Relaxed crystal structures

Mn6V2O11 (P-1), relaxed in r2SCAN+U:
{"group": "P-1", "cell": {"a": 6.072, "b": 6.208, "c": 8.241, "alpha": 80.73, "beta": 79.42, "gamma": 63.93}, "sites": [["Mn", "2i", 0.0233, 0.7111, 0.8871], ["Mn", "2i", 0.1012, 0.1568, 0.7708], ["Mn", "2i", 0.4633, 0.7791, 0.2375], ["V", "2i", 0.3845, 0.2969, 0.3553], ["O", "1a", 0, 0, 0], ["O", "2i", 0.2109, 0.346, 0.8977], ["O", "2i", 0.2425, 0.6052, 0.2935], ["O", "2i", 0.2637, 0.1438, 0.2656], ["O", "2i", 0.3066, 0.7958, 0.709], ["O", "2i", 0.3365, 0.2531, 0.5662]]}

Mn3GeO5 (P-31m), relaxed in r2SCAN+U:
{"group": "P-31m", "cell": {"a": 5.468, "c": 10.06}, "sites": [["Mn", "6k", 0.35, 0, 0.1277], ["Ge", "2e", 0, 0, 0.3297], ["O", "1a", 0, 0, 0], ["O", "2c", "1/3", "2/3", 0], ["O", "6k", 0.7083, 0, 0.2508], ["O", "1b", 0, 0, 0.5]]}

Rb2Mn5O9 (P-3m1), relaxed in r2SCAN+U:
{"group": "P-3m1", "cell": {"a": 5.868, "c": 7.348}, "sites": [["Rb", "2d", "2/3", "1/3", 0.4591], ["Mn", "3e", 0.5, 0, 0], ["Mn", "2c", 0, 0, 0.2405], ["O", "6i", 0.8191, 0.1809, 0.1396], ["O", "2d", "1/3", "2/3", 0.1353], ["O", "1b", 0, 0, 0.5]]}

Cs2Mn5O9 (P-3m1), relaxed in PBEsol:
{"group": "P-3m1", "cell": {"a": 5.749, "c": 7.321}, "sites": [["Cs", "2d", "2/3", "1/3", 0.4653], ["Mn", "3e", 0.5, 0, 0], ["Mn", "2c", 0, 0, 0.2415], ["O", "6i", 0.8232, 0.1768, 0.1381], ["O", "2d", "1/3", "2/3", 0.134], ["O", "1b", 0, 0, 0.5]]}

Na3Mn5O10 (C2/m), relaxed in r2SCAN+U:
{"group": "C2/m", "cell": {"a": 26.181, "b": 2.868, "c": 5.852, "beta": 107.83}, "sites": [["Mn", "2a", 0, 0, 0], ["Mn", "4i", 0.5992, 0, -0.0629], ["Mn", "4i", 0.2008, 0, -0.0362], ["Na", "2d", 0, 0.5, 0.5], ["Na", "4i", 0.1166, 0, 0.4487], ["O", "4i", 0.9427, 0, 0.2441], ["O", "4i", 0.545, 0, 0.1782], ["O", "4i", 0.1447, 0, 0.1115], ["O", "4i", 0.7393, 0, 0.1563], ["O", "4i", 0.3358, 0, 0.2367]]}
